Relaxed structures from a DFT study of the coincidence interface of Ir(111) with β-Si3N4(0001)

They can include metastable forms and reference structures, such as a clean host or a free molecule. Learned potentials proposed many of the starting structures, and made any amorphous part.

A slab (Ir100N96Si72), relaxed in r2SCAN with the first 42 atoms held:
268
Lattice="13.5935 0 0 -6.7967 11.7723 0 0 0 31.5996" pbc="T T F"
N 9.061 0.003 24.146
Si 10.833 0.22 24.146
Si 7.988 1.429 24.146
Si 1.566 2.285 24.146
N -0.214 2.473 24.146
N 4.763 2.508 24.146
N 9.041 2.876 24.146
N 2.265 3.927 24.146
Si 4.036 4.144 24.146
Si 1.191 5.353 24.146
Si 8.363 6.209 24.146
N -2.034 6.433 24.146
N 6.583 6.397 24.146
N 2.244 6.801 24.146
N -4.532 7.851 24.146
Si -2.761 8.068 24.146
Si 7.988 9.277 24.146
Si 1.566 10.133 24.146
N -0.214 10.321 24.146
N 4.763 10.357 24.146
N -4.553 10.725 24.146
N 4.53 0.003 25.599
N 11.347 1.054 25.599
N 2.032 1.422 25.599
N 7.008 1.458 25.599
Si 5.228 1.646 25.599
Si -1.193 2.501 25.599
Si 9.555 3.711 25.599
N -2.267 3.927 25.599
N 4.551 4.978 25.599
N 8.828 5.346 25.599
N 0.211 5.382 25.599
Si -1.568 5.57 25.599
Si 5.603 6.426 25.599
Si 2.759 7.635 25.599
N 4.53 7.851 25.599
N -2.246 8.902 25.599
N 2.032 9.27 25.599
N 7.008 9.306 25.599
Si 5.228 9.494 25.599
Si -1.193 10.35 25.599
Si -4.038 11.559 25.599
Ir -0.002 1.568 6.903
Ir 2.702 1.584 6.908
Ir 5.43 1.57 6.871
Ir 8.16 1.553 6.861
Ir 10.872 1.554 6.908
Ir -1.355 3.933 6.893
Ir 1.357 3.931 6.907
Ir 4.057 3.932 6.861
Ir 6.796 3.927 6.855
Ir 9.52 3.923 6.871
Ir -2.712 6.285 6.878
Ir -0.01 6.285 6.907
Ir 2.71 6.287 6.878
Ir 5.437 6.289 6.871
Ir 8.169 6.296 6.861
Ir -4.075 8.636 6.907
Ir -1.353 8.643 6.907
Ir 1.36 8.627 6.907
Ir 4.069 8.638 6.893
Ir 6.813 8.644 6.908
Ir -5.442 10.993 6.903
Ir -2.717 10.983 6.893
Ir -0.002 10.982 6.878
Ir 2.715 10.988 6.907
Ir 5.44 10.992 6.903
Ir 6.772 0.774 9.05
Ir 8.159 3.119 8.991
Ir 5.414 3.151 8.991
Ir 4.076 5.524 9.05
Ir 6.814 5.512 8.991
Ir 9.538 5.484 9.05
Ir 1.352 0.784 9.082
Ir 4.067 0.785 9.052
Ir 9.512 0.78 9.076
Ir 12.239 0.785 9.082
Ir -0.005 3.142 9.078
Ir 2.712 3.148 9.076
Ir 10.882 3.135 9.052
Ir -1.361 5.494 9.068
Ir 1.352 5.507 9.056
Ir -2.708 7.852 9.056
Ir -0.001 7.851 9.106
Ir 2.72 7.853 9.068
Ir 5.439 7.862 9.052
Ir 8.163 7.853 9.076
Ir -4.078 10.209 9.078
Ir -1.363 10.208 9.068
Ir 1.352 10.195 9.056
Ir 4.079 10.203 9.078
Ir 6.795 10.213 9.082
Ir 6.749 2.375 11.161
Ir 5.475 4.743 11.161
Ir 8.163 4.663 11.161
Ir 2.726 4.76 11.225
Ir -4.042 7.035 11.225
Ir 1.313 11.759 11.225
Ir 2.712 0.005 11.273
Ir 5.405 0.027 11.314
Ir 9.501 2.337 11.252
Ir -1.359 2.352 11.273
Ir 1.348 2.357 11.276
Ir 4.065 2.38 11.252
Ir 0.025 4.71 11.301
Ir 10.869 4.673 11.314
Ir -1.36 7.054 11.288
Ir 1.369 7.074 11.288
Ir 4.114 7.082 11.314
Ir 6.821 7.066 11.252
Ir -5.434 9.43 11.276
Ir -2.735 9.4 11.301
Ir -0.013 9.427 11.288
Ir 2.707 9.445 11.301
Ir 5.44 9.425 11.273
Ir 4.082 11.767 11.276
Ir -0.001 0.003 11.383
Ir 7.968 1.55 13.306
Ir 6.796 3.927 13.314
Ir 4.151 4.1 13.306
Ir 8.268 6.131 13.306
Ir -1.399 3.879 13.447
Ir 4.138 8.627 13.447
Ir -2.743 11.048 13.447
Ir 10.885 1.525 13.479
Ir 2.671 1.587 13.479
Ir 1.453 3.973 13.467
Ir 0.044 6.261 13.512
Ir -4.087 8.531 13.467
Ir -1.401 8.608 13.512
Ir 1.354 8.685 13.512
Ir 6.831 8.67 13.479
Ir 2.631 11.05 13.467
Ir -0.076 1.609 13.567
Ir -2.635 6.177 13.58
Ir 2.766 6.407 13.58
Ir 5.442 10.908 13.567
Ir -5.37 11.037 13.567
Ir -0.134 10.97 13.58
Ir 5.309 1.727 13.701
Ir 9.444 3.739 13.701
Ir 5.634 6.315 13.701
Si 10.884 0.274 15.548
Si 1.588 2.213 15.548
Si 7.915 9.294 15.548
Si 8.118 1.456 15.579
N -0.137 2.272 15.557
N 4.796 2.475 15.589
N 9.053 2.922 15.589
N 2.132 3.905 15.569
Si 3.994 4.018 15.579
Si 1.13 5.432 15.551
Si 8.275 6.308 15.579
N -2.249 6.428 15.611
N 6.538 6.385 15.589
N 2.355 6.616 15.611
N -4.485 7.977 15.569
Si -2.662 8.082 15.551
Si 1.529 10.041 15.551
N -0.11 10.509 15.611
N 4.899 10.523 15.557
N -4.765 10.759 15.557
N 2.35 11.672 15.569
Si 5.279 1.577 16.944
Si -1.211 2.478 16.904
Si 9.59 3.79 16.944
N -2.241 3.922 16.862
Si -1.591 5.541 16.923
Si 5.518 6.416 16.944
Si 2.794 7.629 16.923
N 4.522 7.876 16.862
Si 5.258 9.49 16.904
Si -1.207 10.383 16.923
Si -4.05 11.586 16.904
N -2.284 11.756 16.862
N 11.317 1.101 17.002
N 2.088 1.425 17.002
N 7.05 1.433 16.96
N 4.508 4.954 16.96
N 0.163 5.395 16.977
N 8.828 5.395 16.96
N -2.21 8.938 16.977
N 2.044 9.221 16.977
N 6.983 9.256 17.002
N 9.068 0.002 18.353
Si 10.832 0.186 18.398
Si 8.038 1.454 18.399
Si 1.537 2.302 18.398
N -0.225 2.484 18.373
N 4.784 2.475 18.389
N 9.059 2.911 18.389
N 2.26 3.922 18.353
Si 4.032 4.088 18.399
Si 1.217 5.368 18.388
Si 8.317 6.24 18.399
N -2.045 6.418 18.389
N 6.544 6.396 18.389
N 2.262 6.798 18.389
N -4.534 7.858 18.353
Si -2.761 8.039 18.388
Si 8.017 9.294 18.398
Si 1.541 10.148 18.388
N -0.22 10.338 18.389
N 4.759 10.342 18.373
N -4.538 10.729 18.373
N 4.535 -0.001 19.816
N 11.346 1.042 19.828
N 2.022 1.429 19.828
N 7.032 1.463 19.826
Si 5.26 1.619 19.833
Si -1.223 2.496 19.817
Si 9.562 3.751 19.833
N -2.266 3.933 19.816
N 4.543 4.955 19.826
N 0.225 5.385 19.823
N 8.812 5.364 19.826
Si -1.545 5.554 19.825
Si 5.565 6.411 19.833
Si 2.76 7.663 19.825
N 4.524 7.849 19.816
N -2.25 8.889 19.823
N 2.022 9.28 19.823
N 7.019 9.311 19.828
Si 5.248 9.471 19.817
Si -1.219 10.337 19.825
Si -4.028 11.587 19.817
N 9.064 0.004 21.251
Si 10.829 0.185 21.262
Si 8.027 1.441 21.264
Si 1.538 2.305 21.262
N -0.231 2.482 21.265
N 4.767 2.488 21.273
N 9.057 2.89 21.273
N 2.263 3.924 21.251
Si 4.027 4.104 21.264
Si 1.225 5.363 21.26
Si 8.333 6.236 21.264
N -2.032 6.417 21.27
N 6.564 6.404 21.273
N 2.257 6.81 21.27
N -4.534 7.854 21.251
Si -2.769 8.034 21.26
Si 8.02 9.292 21.262
Si 1.541 10.157 21.26
N -0.228 10.327 21.27
N 4.764 10.337 21.265
N -4.536 10.735 21.265
N 4.531 0.002 22.742
N 11.342 1.043 22.682
N 2.025 1.432 22.682
N 7.022 1.456 22.682
Si 5.263 1.619 22.715
Si -1.231 2.485 22.711
Si 9.561 3.754 22.715
N -2.266 3.928 22.742
N 4.543 4.967 22.682
N 0.224 5.38 22.681
N 8.823 5.359 22.682
Si -1.534 5.546 22.713
Si 5.563 6.409 22.715
Si 2.762 7.676 22.713
N 4.529 7.851 22.742
N -2.254 8.892 22.681
N 2.026 9.282 22.681
N 7.02 9.307 22.682
Si 5.261 9.469 22.711
Si -1.231 10.332 22.713
Si -4.033 11.599 22.711

A slab (Ir99N96Si72), relaxed in r2SCAN with the first 42 atoms held:
267
Lattice="13.5935 0 0 -6.7967 11.7723 0 0 0 31.5996" pbc="T T F"
N 9.062 0 24.146
Si 10.834 0.217 24.146
Si 7.989 1.426 24.146
Si 1.567 2.282 24.146
N -0.212 2.47 24.146
N 4.764 2.505 24.146
N 9.042 2.873 24.146
N 2.266 3.924 24.146
Si 4.037 4.141 24.146
Si 1.192 5.35 24.146
Si 8.364 6.206 24.146
N -2.033 6.429 24.146
N 6.584 6.394 24.146
N 2.245 6.797 24.146
N -4.531 7.848 24.146
Si -2.76 8.065 24.146
Si 7.989 9.274 24.146
Si 1.567 10.13 24.146
N -0.212 10.318 24.146
N 4.764 10.353 24.146
N -4.552 10.721 24.146
N 4.531 0 25.599
N 11.348 1.051 25.599
N 2.033 1.419 25.599
N 7.009 1.454 25.599
Si 5.229 1.642 25.599
Si -1.192 2.498 25.599
Si 9.557 3.708 25.599
N -2.266 3.924 25.599
N 4.552 4.975 25.599
N 8.829 5.343 25.599
N 0.212 5.378 25.599
Si -1.567 5.566 25.599
Si 5.604 6.422 25.599
Si 2.76 7.632 25.599
N 4.531 7.848 25.599
N -2.245 8.899 25.599
N 2.033 9.267 25.599
N 7.009 9.303 25.599
Si 5.229 9.491 25.599
Si -1.192 10.347 25.599
Si -4.037 11.556 25.599
Ir 0.838 0.498 6.998
Ir 3.569 0.508 7.014
Ir 6.283 0.515 7.025
Ir 8.999 0.491 7.016
Ir 11.694 0.496 7.003
Ir -0.512 2.868 6.971
Ir 2.218 2.867 6.998
Ir 4.928 2.87 6.995
Ir 7.633 2.877 7.005
Ir 10.352 2.868 7.002
Ir -1.887 5.21 6.984
Ir 0.853 5.205 6.998
Ir 3.563 5.215 7.006
Ir 6.29 5.225 7.013
Ir 8.993 5.238 7.01
Ir -3.249 7.588 6.992
Ir -0.516 7.588 6.997
Ir 2.203 7.566 6.999
Ir 4.919 7.575 6.993
Ir 7.641 7.589 7.002
Ir -4.596 9.922 7.001
Ir -1.874 9.923 7.007
Ir 0.834 9.924 7.021
Ir 3.557 9.94 7.012
Ir 6.285 9.924 7.018
Ir 0.855 2.08 9.12
Ir 11.722 2.079 9.136
Ir -1.896 6.798 9.133
Ir 3.585 2.078 9.189
Ir 6.283 2.082 9.191
Ir 8.984 2.072 9.153
Ir -0.531 4.434 9.151
Ir 2.214 4.433 9.176
Ir 4.942 4.437 9.17
Ir 7.64 4.431 9.19
Ir 10.358 4.431 9.16
Ir 0.832 6.784 9.151
Ir 3.569 6.796 9.162
Ir 6.279 6.808 9.173
Ir 8.998 6.803 9.185
Ir -3.236 9.15 9.193
Ir -0.512 9.135 9.183
Ir 2.201 9.117 9.201
Ir 4.909 9.138 9.166
Ir 7.629 9.161 9.189
Ir -4.592 11.499 9.169
Ir -1.871 11.498 9.175
Ir 0.843 11.492 9.194
Ir 3.552 11.487 9.194
Ir 6.278 11.506 9.178
Ir -0.496 1.33 11.323
Ir 10.355 1.307 11.344
Ir 0.824 3.64 11.314
Ir 9.014 3.634 11.34
Ir 3.611 3.656 11.349
Ir -0.574 6.009 11.321
Ir 2.205 5.992 11.334
Ir 4.919 10.714 11.344
Ir 2.21 1.336 11.383
Ir 4.972 1.285 11.419
Ir 7.653 1.279 11.405
Ir -1.906 3.659 11.441
Ir -3.237 6.021 11.36
Ir 4.949 6.006 11.366
Ir 7.641 6.025 11.358
Ir -1.906 8.338 11.374
Ir -4.593 8.384 11.388
Ir 3.556 8.351 11.424
Ir 6.3 8.374 11.417
Ir -5.985 10.73 11.405
Ir -3.223 10.711 11.371
Ir -0.533 10.686 11.362
Ir 2.181 10.65 11.392
Ir 6.314 3.646 11.474
Ir 0.83 8.317 11.457
Ir 0.758 5.203 13.409
Ir 9.058 0.442 13.496
Ir 3.643 0.508 13.531
Ir 11.735 0.574 13.463
Ir 3.649 5.229 13.533
Ir 8.977 5.243 13.478
Ir 4.901 7.579 13.542
Ir 0.84 0.615 13.553
Ir 5.005 2.779 13.617
Ir -0.554 2.878 13.621
Ir 2.233 2.93 13.582
Ir 10.309 2.893 13.649
Ir -1.962 5.268 13.599
Ir -0.576 7.474 13.608
Ir 7.768 7.679 13.562
Ir -2.02 9.758 13.596
Ir 0.687 9.783 13.622
Ir -4.623 10.152 13.578
Ir 7.683 2.957 13.709
Ir 6.296 5.309 13.69
Ir 2.204 7.467 13.672
Ir 6.306 0.384 13.806
Ir 3.575 9.841 13.754
Ir 6.218 9.998 13.868
N -1.91 6.545 15.337
Si -2.727 8.166 15.313
N 9.005 7.78 15.436
N 9.063 2.838 15.48
Si 8.384 6.097 15.541
N 4.794 10.295 15.529
N 0.009 10.636 15.507
N 9.214 0.118 15.614
Si 11.03 0.222 15.585
Si 7.988 1.429 15.561
Si 1.427 2.15 15.625
N -0.212 2.564 15.634
N 4.795 2.667 15.638
Si 3.977 4.158 15.615
Si 1.249 5.323 15.604
N 6.64 6.151 15.579
N 2.167 6.782 15.631
Si 7.891 9.227 15.6
Si 1.784 10.236 15.59
N 2.236 3.777 15.66
N -4.585 10.501 15.668
N 4.54 0.008 16.809
N -2.276 3.976 16.843
Si -1.523 5.594 16.834
Si -1.186 10.37 16.833
Si 5.254 1.642 16.916
Si 9.581 3.754 16.908
Si 5.577 6.363 16.932
N 4.536 7.795 16.85
N -2.199 8.902 16.854
Si -4.014 11.506 16.918
N 11.407 1.075 17.027
N 2.016 1.327 17.007
N 7.018 1.471 16.987
Si -1.234 2.561 16.973
N 4.476 5.018 17.027
N 0.205 5.349 16.982
N 8.886 5.338 17.003
Si 2.778 7.645 16.951
N 6.96 9.186 17.045
N 2.114 9.295 16.989
Si 5.232 9.384 16.97
N -2.008 6.43 18.315
N -4.506 7.845 18.319
Si -2.732 8.044 18.312
N -0.224 10.326 18.333
N 9.073 0.006 18.362
Si 10.845 0.179 18.418
Si 8.036 1.452 18.401
Si 1.534 2.28 18.411
N -0.224 2.504 18.415
N 4.761 2.48 18.392
N 9.081 2.882 18.365
N 2.257 3.91 18.371
Si 4.022 4.094 18.423
Si 1.216 5.361 18.407
Si 8.351 6.228 18.397
N 6.579 6.381 18.386
N 2.248 6.811 18.405
Si 8.036 9.266 18.418
Si 1.542 10.16 18.401
N 4.757 10.318 18.389
N -4.516 10.696 18.405
N 11.353 1.035 19.843
N 2.021 1.417 19.838
N 7.031 1.463 19.824
Si 5.257 1.618 19.827
Si -1.218 2.495 19.845
Si 9.571 3.743 19.818
N -2.262 3.931 19.801
N 4.548 4.955 19.841
N 0.222 5.388 19.828
N 8.829 5.357 19.827
Si -1.544 5.556 19.786
Si 5.579 6.403 19.828
Si 2.764 7.663 19.838
N 4.534 7.843 19.811
N -2.236 8.88 19.775
N 2.02 9.28 19.827
N 7.029 9.298 19.841
Si 5.26 9.462 19.839
Si -1.218 10.331 19.79
Si -4.024 11.576 19.831
N -2.258 11.768 19.798
N -2.03 6.414 21.24
N -4.526 7.85 21.238
Si -2.76 8.033 21.23
N -0.231 10.324 21.248
N 9.064 0 21.253
Si 10.828 0.179 21.274
Si 8.027 1.44 21.264
Si 1.542 2.303 21.27
N -0.227 2.481 21.282
N 4.766 2.482 21.271
N 9.062 2.885 21.261
N 2.264 3.923 21.254
Si 4.03 4.101 21.272
Si 1.222 5.363 21.266
Si 8.343 6.231 21.263
N 6.572 6.399 21.271
N 2.259 6.808 21.276
Si 8.03 9.285 21.272
Si 1.537 10.155 21.263
N 4.767 10.333 21.274
N -4.528 10.727 21.277
N 11.342 1.042 22.686
N 2.03 1.428 22.685
N 7.024 1.455 22.68
Si 5.265 1.616 22.716
Si -1.231 2.485 22.72
Si 9.561 3.75 22.712
N -2.267 3.928 22.734
N 4.547 4.963 22.684
N 0.222 5.382 22.681
N 8.825 5.355 22.681
Si -1.538 5.549 22.701
Si 5.568 6.405 22.715
Si 2.764 7.674 22.718
N 4.532 7.847 22.739
N -2.248 8.882 22.665
N 2.025 9.279 22.68
N 7.023 9.3 22.685
Si 5.264 9.464 22.719
Si -1.228 10.325 22.703
Si -4.028 11.596 22.718
N -2.261 11.771 22.737

A slab (Ir99N96Si72), relaxed in r2SCAN with the first 42 atoms held:
267
Lattice="13.5935 0 0 -6.7967 11.7723 0 0 0 31.5996" pbc="T T F"
N 4.53 -0.001 24.146
N 11.347 1.05 24.146
N 2.032 1.418 24.146
N 7.008 1.454 24.146
Si 5.228 1.641 24.146
Si -1.193 2.497 24.146
Si 9.556 3.707 24.146
N 11.327 3.923 24.146
N 4.551 4.974 24.146
N 8.828 5.342 24.146
N 0.212 5.378 24.146
Si -1.568 5.566 24.146
Si 5.603 6.422 24.146
Si 2.759 7.631 24.146
N 4.53 7.847 24.146
N -2.246 8.898 24.146
N 2.032 9.266 24.146
N 7.008 9.302 24.146
Si 5.228 9.49 24.146
Si -1.193 10.346 24.146
Si -4.038 11.555 24.146
N 9.061 -0.001 25.599
Si 10.833 0.216 25.599
Si 7.988 1.425 25.599
Si 1.566 2.281 25.599
N -0.213 2.469 25.599
N 4.763 2.504 25.599
N 9.041 2.872 25.599
N 2.265 3.923 25.599
Si 4.036 4.14 25.599
Si 1.191 5.349 25.599
Si 8.363 6.205 25.599
N -2.034 6.428 25.599
N 6.583 6.393 25.599
N 2.244 6.796 25.599
N 9.061 7.847 25.599
Si -2.761 8.064 25.599
Si 7.988 9.273 25.599
Si 1.566 10.129 25.599
N -0.213 10.317 25.599
N 4.763 10.353 25.599
N -4.553 10.721 25.599
Ir 6.598 1.018 6.948
Ir -1.562 5.719 6.931
Ir -2.93 8.075 6.949
Ir -0.201 8.073 6.937
Ir -1.565 10.435 6.944
Ir 1.142 1.029 6.978
Ir 3.86 1.018 6.953
Ir 9.324 1.036 6.961
Ir 12.026 1.016 6.968
Ir -0.209 3.37 6.955
Ir 2.509 3.361 6.972
Ir 5.232 3.385 6.971
Ir 7.96 3.382 6.959
Ir 10.683 3.377 6.966
Ir 1.158 5.726 6.953
Ir 3.874 5.743 6.986
Ir 6.581 5.745 6.972
Ir 9.303 5.725 6.964
Ir 2.524 8.083 6.958
Ir 5.221 8.086 7.015
Ir 7.927 8.089 6.975
Ir -4.309 10.431 6.968
Ir 1.165 10.432 6.967
Ir 3.887 10.429 6.978
Ir 6.566 10.427 7.001
Ir 2.492 0.24 9.124
Ir 5.224 0.243 9.091
Ir 7.97 0.246 9.095
Ir 10.687 0.23 9.143
Ir 1.148 2.587 9.145
Ir 3.869 2.585 9.137
Ir 6.6 2.584 9.112
Ir 9.323 2.599 9.138
Ir 12.034 2.576 9.134
Ir -0.194 4.942 9.126
Ir 2.515 4.946 9.114
Ir 5.226 4.945 9.144
Ir 7.945 4.955 9.128
Ir 10.663 4.955 9.135
Ir -1.568 7.285 9.077
Ir 1.178 7.296 9.114
Ir 9.287 7.302 9.104
Ir -2.946 9.642 9.119
Ir -0.217 9.65 9.089
Ir 2.523 9.642 9.148
Ir 13.376 0.231 9.171
Ir 3.864 7.296 9.204
Ir 6.579 7.3 9.19
Ir 5.225 9.645 9.215
Ir 7.934 9.656 9.153
Ir -1.571 8.85 11.247
Ir 5.248 1.811 11.315
Ir 7.972 1.807 11.302
Ir -1.552 4.174 11.287
Ir 1.158 4.172 11.338
Ir 3.859 4.155 11.318
Ir 6.593 4.152 11.307
Ir 9.312 4.172 11.342
Ir -0.202 6.524 11.271
Ir -2.996 6.559 11.331
Ir 1.138 8.86 11.285
Ir -2.929 11.207 11.262
Ir 2.522 11.22 11.301
Ir -0.151 11.265 11.268
Ir -0.212 1.793 11.386
Ir 2.528 1.787 11.353
Ir 10.694 1.811 11.361
Ir 5.217 6.51 11.387
Ir 7.945 6.547 11.406
Ir 3.865 8.848 11.411
Ir -4.299 8.853 11.374
Ir 6.573 8.856 11.4
Ir -5.658 11.241 11.369
Ir 2.497 6.515 11.471
Ir 5.222 11.174 11.46
Ir -1.443 10.434 13.308
Ir -1.62 5.841 13.377
Ir -0.24 8.061 13.445
Ir 3.971 0.933 13.53
Ir 9.338 1.026 13.48
Ir 2.518 3.36 13.486
Ir 7.99 3.369 13.534
Ir 10.729 3.442 13.535
Ir 6.59 5.704 13.508
Ir 1.198 10.417 13.509
Ir -4.289 10.474 13.483
Ir 11.962 0.949 13.609
Ir 6.749 0.999 13.556
Ir 1.226 1.085 13.623
Ir -0.192 3.3 13.551
Ir 5.27 3.312 13.552
Ir 3.858 5.582 13.587
Ir 9.262 5.839 13.642
Ir 6.63 10.448 13.625
Ir 1.041 5.658 13.711
Ir 7.867 8.124 13.666
Ir -2.888 8.211 13.682
Ir 3.841 10.351 13.734
Ir 2.357 8.019 13.763
N 2.216 9.647 15.075
N 7.009 9.239 15.399
Si 5.205 1.818 15.541
Si 5.762 6.402 15.538
Si 5.214 9.442 15.48
N 4.356 0.189 15.622
N 11.594 1.089 15.615
N 1.735 1.241 15.618
N 6.838 1.322 15.621
Si -1.155 2.573 15.614
Si 9.403 3.745 15.563
N 11.219 3.865 15.622
N 0.179 5.389 15.627
N 9.004 5.402 15.627
Si -1.546 5.514 15.617
Si 3.252 6.904 15.626
N 4.726 7.816 15.631
N -2.305 8.896 15.602
Si -1.4 10.38 15.571
Si -4.173 11.552 15.578
N 4.273 5.396 15.734
N 9.103 0.035 16.79
Si 1.579 10.208 16.764
Si 10.893 0.185 16.887
Si 7.98 1.402 16.897
Si 1.493 2.294 16.943
N 2.231 3.902 16.872
N 9.04 7.854 16.915
Si 8.01 9.265 16.897
N -0.214 10.317 16.868
N 4.791 10.334 16.936
N 4.735 2.627 16.99
N 8.965 2.86 16.976
Si 3.944 4.185 16.981
Si 1.185 5.326 16.989
Si 8.383 6.243 16.976
N 6.639 6.339 17.021
N -2.072 6.407 17.007
N 2.245 6.739 17.012
Si -2.803 8.011 16.961
N -4.571 10.673 17.007
N -0.211 2.604 17.054
N 4.534 0.001 18.316
N 2.029 9.308 18.256
N 11.341 1.034 18.375
N 2.026 1.433 18.39
N 7.01 1.427 18.378
Si 5.251 1.646 18.377
Si -1.244 2.493 18.43
Si 9.532 3.732 18.4
N 11.297 3.917 18.381
N 4.508 4.994 18.429
N 0.2 5.371 18.432
N 8.844 5.357 18.42
Si -1.566 5.538 18.431
Si 5.574 6.408 18.415
Si 2.752 7.681 18.374
N 4.522 7.843 18.382
N -2.253 8.883 18.395
N 7.013 9.271 18.356
Si 5.254 9.459 18.374
Si -1.209 10.32 18.358
Si -4.043 11.584 18.397
N 9.061 -0.001 19.777
Si 10.827 0.181 19.812
Si 8.009 1.429 19.816
Si 1.537 2.304 19.833
N -0.233 2.464 19.847
N 4.769 2.496 19.825
N 9.032 2.878 19.831
N 2.257 3.932 19.825
Si 4.023 4.112 19.849
Si 1.213 5.375 19.849
Si 8.341 6.224 19.847
N 6.57 6.39 19.843
N 2.222 6.842 19.819
N 9.061 7.847 19.824
Si -2.768 8.037 19.839
Si 8.012 9.277 19.809
Si 1.549 10.154 19.757
N -0.22 10.307 19.79
N 4.769 10.337 19.808
N -4.552 10.731 19.826
N -2.037 6.419 19.851
N 2.031 9.297 21.226
Si -1.219 10.332 21.245
N -2.265 11.767 21.233
N 11.327 1.035 21.263
N 2.033 1.436 21.272
N 7.023 1.436 21.265
Si 5.255 1.614 21.258
Si -1.232 2.481 21.274
Si 9.558 3.737 21.266
N 11.323 3.919 21.261
N 4.533 4.966 21.285
N 0.223 5.374 21.287
N 8.826 5.356 21.283
Si -1.547 5.54 21.278
Si 5.566 6.414 21.273
Si 2.761 7.677 21.254
N 4.526 7.849 21.257
N -2.256 8.891 21.273
N 7.021 9.296 21.258
Si 5.251 9.466 21.253
Si -4.032 11.587 21.261
Si 10.827 0.173 22.711
Si 8.024 1.438 22.711
Si 1.533 2.305 22.716
N -0.226 2.465 22.687
N 4.769 2.489 22.679
N 9.045 2.879 22.684
N 2.264 3.924 22.745
Si 4.031 4.095 22.721
Si 1.231 5.37 22.72
Si 8.329 6.231 22.72
N -2.033 6.419 22.69
N 6.571 6.397 22.687
N 2.247 6.816 22.677
N 9.06 7.85 22.74
Si -2.767 8.026 22.716
Si 8.022 9.291 22.708
Si 1.536 10.152 22.694
N -0.224 10.315 22.671
N 4.769 10.34 22.677
N -4.547 10.731 22.68
N 2.265 11.77 22.731
